Relaxed structures: Fm-3m ThN(100) on Fm-3m Co(100)

1 cell of ThN(100) on 2 of Co(100), with [01-1] along [001]; the film is strained by −4.0% and −4.0% in the plane and +3.3% along its normal. The learned potential PET-MAD placed the film on the substrate, for up to three pairs of terminations. DFT then relaxed up to 6 Å on each side of the interface, with the rest of the substrate held and the rest of the film rigid, and the same atoms of each slab alone.

The interface (14 Co, 5 N and 5 Th atoms), relaxed in r2SCAN+rVV10:
24
Lattice="2.4765 2.4765 0 -2.4765 2.4765 0 0 0 38.4" pbc="T T F"
Co 0 0 7.35
Co 0 2.477 7.35
Co -1.238 1.238 9.101
Co 1.238 1.238 9.101
Co 0 0 10.852
Co 0 2.477 10.852
Co -1.238 1.238 12.604
Co 1.238 1.238 12.604
Co -2.475 2.475 14.338
Co 0.001 2.475 14.338
Co -1.237 1.237 16.031
Co -1.235 3.711 16.036
Co 0.007 2.47 17.763
Co 0.002 4.95 17.765
Th -1.205 3.677 20.262
N 1.274 3.676 20.978
Th 1.276 3.672 23.302
N -1.2 3.672 23.387
Th -1.199 3.67 26.025
N 1.276 3.671 26.026
Th 1.279 3.664 28.607
N -1.196 3.668 28.774
N 1.28 3.671 31.099
Th -1.193 3.664 31.232

The strained slab of Fm-3m ThN(100) alone (5 N and 5 Th atoms), relaxed in r2SCAN+rVV10:
10
Lattice="2.4765 2.4765 0 -2.4765 2.4765 0 0 0 24" pbc="T T F"
Th -1.196 3.661 6.773
N 1.282 3.66 6.796
N -1.195 3.66 9.301
Th 1.281 3.661 9.411
Th -1.194 3.659 11.996
N 1.28 3.66 11.997
Th 1.284 3.653 14.579
N -1.192 3.658 14.746
N 1.285 3.661 17.071
Th -1.188 3.654 17.203
